Relaxed structures: P4/mmm BaNb7O9(001) on Fm-3m Cu(110)

3 cells of BaNb7O9(001) on 6 of Cu(110), with [100] along [1-1-2]; the film is strained by +4.3% and −1.7% in the plane and −0.6% along its normal. The learned potential PET-MAD placed the film on the substrate, for up to three pairs of terminations. DFT then relaxed up to 6 Å on each side of the interface, with the rest of the substrate held and the rest of the film rigid, and the same atoms of each slab alone.

The interface (3 Ba, 60 Cu, 21 Nb and 27 O atoms), relaxed in r2SCAN+rVV10:
111
Lattice="2.5239 3.5694 0 -10.0957 7.1388 0 0 0 38.4" pbc="T T F"
Cu -1.258 1.783 7.457
Cu -6.306 5.352 7.457
Cu -3.782 5.352 7.457
Cu -1.258 5.352 7.457
Cu -8.83 8.921 7.457
Cu -6.306 8.921 7.457
Cu -5.044 3.568 8.593
Cu -2.52 3.568 8.593
Cu 0.004 3.568 8.593
Cu -10.092 7.137 8.593
Cu -7.568 7.137 8.593
Cu -5.044 7.137 8.593
Cu -1.257 1.785 9.89
Cu -6.305 5.354 9.89
Cu -3.781 5.354 9.89
Cu -1.257 5.354 9.89
Cu -8.829 8.924 9.89
Cu -6.305 8.924 9.89
Cu 0.001 0 11.125
Cu -5.046 3.569 11.125
Cu -2.523 3.569 11.125
Cu 0.001 3.569 11.125
Cu -7.57 7.139 11.125
Cu -5.046 7.139 11.125
Cu -1.262 1.785 12.363
Cu 1.262 1.785 12.363
Cu -6.31 5.354 12.363
Cu -3.786 5.354 12.363
Cu -1.262 5.354 12.363
Cu -6.31 8.924 12.363
Cu 0 0 13.563
Cu -5.048 3.569 13.633
Cu -2.512 3.592 13.633
Cu 0.009 3.598 13.635
Cu -7.582 7.111 13.634
Cu -5.061 7.116 13.633
Cu 1.261 1.785 14.833
Cu -1.248 1.841 14.873
Cu -6.338 5.306 14.895
Cu -3.787 5.354 14.867
Cu -1.236 5.402 14.895
Cu -6.326 8.867 14.873
Cu 2.523 3.569 15.952
Cu 0.042 3.65 16.155
Cu -2.477 3.656 16.156
Cu -7.615 7.059 16.155
Cu -5.097 7.053 16.155
Cu -2.525 7.139 16.153
Cu 1.26 1.785 17.337
Cu -1.21 1.92 17.403
Cu -3.788 5.354 17.384
Cu -6.365 8.789 17.403
Cu -6.419 5.218 17.504
Cu -1.157 5.489 17.505
Cu 2.522 3.57 18.256
Cu 0.141 3.669 18.632
Cu -2.389 3.763 18.644
Cu -5.187 6.945 18.644
Cu -7.716 7.04 18.631
Cu -2.526 7.138 18.633
Nb 2.521 3.569 20.75
O -2.143 4.098 20.67
O 0.788 4.682 20.694
Nb -6.673 4.893 20.674
Nb -0.904 5.815 20.674
O -8.367 6.023 20.695
O -5.434 6.609 20.67
O -2.527 7.138 20.663
O 1.259 1.784 20.757
Nb 1.258 1.783 22.724
Nb -2.129 4.135 22.698
Nb 0.81 4.74 22.748
Nb -8.385 5.967 22.748
Nb -5.45 6.569 22.698
Nb -2.527 7.139 22.71
O -0.449 2.951 22.826
O -3.788 5.354 22.789
O -7.129 7.756 22.828
O -2.119 4.16 24.848
O -5.457 6.549 24.848
O -2.528 7.138 24.84
O 1.261 1.785 24.875
Nb 2.521 3.57 24.855
O 0.828 4.75 24.861
Nb -6.722 4.767 24.854
Nb -0.856 5.942 24.854
O -8.408 5.956 24.861
O -0.427 2.977 26.902
O -3.792 5.356 26.902
O -7.158 7.736 26.902
Nb -1.68 1.19 26.963
Nb 1.254 1.784 26.969
Nb -5.046 3.57 26.963
Nb -2.112 4.163 26.969
Nb -8.411 5.949 26.963
Nb -5.477 6.543 26.969
Nb -0.003 0.006 28.95
Nb -3.369 2.385 28.95
Nb -6.734 4.765 28.95
O -1.686 1.195 29.064
O 1.258 1.787 29.064
O -5.051 3.575 29.064
O -2.107 4.167 29.064
O -8.416 5.954 29.064
O -5.472 6.546 29.064
Ba -0.422 2.982 30.85
Ba -3.788 5.361 30.85
Ba -7.153 7.741 30.85
O 2.514 3.57 30.98
O -0.852 5.95 30.98
O -4.217 8.329 30.98

The strained slab of P4/mmm BaNb7O9(001) alone (3 Ba, 21 Nb and 27 O atoms), relaxed in r2SCAN+rVV10:
51
Lattice="2.5239 3.5694 0 -10.0957 7.1388 0 0 0 24" pbc="T T F"
O -2.106 4.159 6.888
O 0.839 4.755 6.873
O -5.472 6.538 6.888
O -2.526 7.135 6.873
O -8.836 8.918 6.888
O -5.891 9.514 6.873
Nb -0.84 5.948 6.99
Nb -4.206 8.327 6.99
Nb -7.571 10.706 6.99
Nb -2.105 4.159 8.877
Nb 0.838 4.756 8.915
Nb -5.47 6.538 8.877
Nb -2.527 7.135 8.915
Nb -8.836 8.918 8.877
Nb -5.892 9.515 8.915
O -0.422 2.97 9.025
O -3.787 5.35 9.024
O -7.152 7.729 9.024
O 0.839 4.754 11.048
O -2.526 7.134 11.048
O -5.892 9.514 11.048
O 1.26 1.783 11.054
Nb 2.523 3.567 11.075
O -2.105 4.162 11.054
Nb -0.842 5.946 11.075
O -5.469 6.541 11.054
Nb -4.207 8.326 11.075
O -0.425 2.974 13.094
O -3.791 5.354 13.094
O -7.156 7.733 13.094
Nb -1.679 1.187 13.155
Nb 1.255 1.781 13.161
Nb -5.044 3.567 13.155
Nb -2.11 4.16 13.161
Nb -8.409 5.946 13.155
Nb -5.475 6.54 13.161
Nb -0.002 0.003 15.142
Nb -3.367 2.382 15.142
Nb -6.732 4.762 15.142
O -1.684 1.192 15.256
O 1.26 1.784 15.256
O -5.049 3.572 15.256
O -2.105 4.164 15.256
O -8.414 5.951 15.256
O -5.47 6.544 15.256
Ba -0.421 2.979 17.042
Ba -3.786 5.359 17.042
Ba -7.151 7.738 17.042
O 2.515 3.567 17.172
O -0.85 5.947 17.172
O -4.215 8.326 17.172

The interface (3 Ba, 60 Cu, 21 Nb and 27 O atoms), relaxed in r2SCAN+rVV10:
111
Lattice="2.5239 3.5694 0 -10.0957 7.1388 0 0 0 38.4" pbc="T T F"
Cu -1.258 1.783 7.252
Cu -6.306 5.352 7.252
Cu -3.782 5.352 7.252
Cu -1.258 5.352 7.252
Cu -8.83 8.921 7.252
Cu -6.306 8.921 7.252
Cu -5.044 3.568 8.387
Cu -2.52 3.568 8.387
Cu 0.004 3.568 8.387
Cu -10.092 7.137 8.387
Cu -7.568 7.137 8.387
Cu -5.044 7.137 8.387
Cu -1.257 1.785 9.684
Cu -6.305 5.354 9.684
Cu -3.781 5.354 9.684
Cu -1.257 5.354 9.684
Cu -8.829 8.924 9.684
Cu -6.305 8.924 9.684
Cu 0.001 0 10.919
Cu -5.046 3.569 10.919
Cu -2.523 3.569 10.919
Cu 0.001 3.569 10.919
Cu -7.57 7.139 10.919
Cu -5.046 7.139 10.919
Cu -1.262 1.785 12.158
Cu 1.262 1.785 12.158
Cu -6.31 5.354 12.158
Cu -3.786 5.354 12.158
Cu -1.262 5.354 12.158
Cu -6.31 8.924 12.158
Cu 0 0 13.396
Cu -5.048 3.569 13.391
Cu -2.524 3.556 13.399
Cu -0.003 3.558 13.448
Cu -7.568 7.149 13.448
Cu -5.048 7.152 13.399
Cu -3.786 5.354 14.635
Cu -1.272 1.766 14.688
Cu 1.263 1.785 14.676
Cu -1.258 5.33 14.673
Cu -6.313 5.377 14.673
Cu -6.3 8.941 14.688
Cu 0.001 0 15.84
Cu -5.047 3.569 15.838
Cu -2.524 3.555 15.859
Cu -5.047 7.153 15.858
Cu -0.014 3.526 16.032
Cu -7.555 7.181 16.032
Cu -3.785 5.353 17.126
Cu -1.235 5.322 17.234
Cu -6.334 5.383 17.233
Cu -8.83 8.922 17.234
Cu -1.32 1.742 17.258
Cu -6.252 8.967 17.262
Cu -0.001 0.003 18.188
Cu -2.55 3.618 18.249
Cu -5.02 7.09 18.247
Cu -2.522 7.137 18.233
Cu -0.084 3.326 18.727
Cu -7.483 7.364 18.723
O -0.299 3.113 20.766
O -7.254 7.569 20.766
Ba -6.637 4.803 20.891
O -3.773 5.338 20.925
Ba -0.91 5.875 20.89
Ba -7.561 10.685 20.983
O -1.66 1.208 22.777
Nb -0.396 2.993 22.831
O -2.094 4.143 22.798
O -5.458 6.529 22.797
O -2.512 7.122 22.807
Nb -7.153 7.682 22.832
O -8.824 8.905 22.78
O -5.889 9.465 22.777
Nb -3.775 5.337 22.859
Nb -2.076 4.149 24.894
Nb 0.85 4.738 24.852
O -0.824 5.936 24.915
Nb -5.471 6.526 24.893
Nb -2.515 7.118 24.882
O -4.201 8.308 24.915
Nb -8.822 8.907 24.878
Nb -5.881 9.498 24.852
O -7.56 10.691 24.898
Nb -0.407 2.961 26.947
Nb -3.772 5.341 26.947
Nb -7.137 7.72 26.947
O -2.096 4.145 26.986
O 0.854 4.743 26.975
O -5.462 6.524 26.986
O -2.512 7.123 26.975
O -8.827 8.904 26.986
O -5.877 9.502 26.975
O -0.83 5.932 29.009
O -4.195 8.311 29.009
O -7.561 10.691 29.009
Nb -2.085 4.145 29.148
Nb -5.45 6.524 29.148
Nb -8.815 8.904 29.148
Nb 0.844 4.732 29.172
Nb -2.522 7.112 29.172
Nb -5.887 9.492 29.172
Nb -0.402 2.97 31.055
Nb -3.767 5.349 31.055
Nb -7.132 7.729 31.055
O -2.093 4.145 31.195
O 0.848 4.736 31.166
O -5.458 6.524 31.195
O -2.517 7.116 31.166
O -8.824 8.904 31.195
O -5.882 9.496 31.166

The strained slab of P4/mmm BaNb7O9(001) alone (3 Ba, 21 Nb and 27 O atoms), relaxed in r2SCAN+rVV10:
51
Lattice="2.5239 3.5694 0 -10.0957 7.1388 0 0 0 24" pbc="T T F"
O -0.395 2.963 6.809
O -3.761 5.342 6.809
O -7.126 7.722 6.809
Ba -0.833 5.92 6.969
Ba -4.197 8.3 6.97
Ba -7.563 10.679 6.969
Nb -0.405 2.954 8.833
O -2.089 4.141 8.762
O 0.857 4.739 8.753
Nb -3.77 5.333 8.833
O -5.454 6.52 8.762
O -2.508 7.118 8.753
Nb -7.135 7.713 8.833
O -8.819 8.9 8.762
O -5.873 9.498 8.753
Nb 0.854 4.734 10.848
Nb -2.511 7.114 10.848
Nb -5.876 9.493 10.848
Nb -2.087 4.145 10.871
O -0.825 5.928 10.887
Nb -5.453 6.525 10.871
O -4.19 8.308 10.887
Nb -8.818 8.904 10.871
O -7.556 10.687 10.887
Nb -0.402 2.958 12.925
Nb -3.767 5.337 12.925
Nb -7.132 7.717 12.925
O -2.092 4.141 12.964
O 0.859 4.739 12.954
O -5.457 6.521 12.964
O -2.507 7.119 12.954
O -8.822 8.9 12.964
O -5.872 9.499 12.954
O -0.825 5.928 14.988
O -4.191 8.308 14.988
O -7.556 10.687 14.988
Nb -2.08 4.141 15.126
Nb -5.445 6.521 15.126
Nb -8.81 8.9 15.126
Nb 0.848 4.729 15.15
Nb -2.517 7.109 15.15
Nb -5.882 9.488 15.15
Nb -0.397 2.966 17.034
Nb -3.762 5.346 17.034
Nb -7.127 7.725 17.034
O 0.853 4.733 17.145
O -2.512 7.112 17.145
O -5.877 9.492 17.145
O -2.088 4.141 17.174
O -5.453 6.521 17.174
O -8.819 8.9 17.174
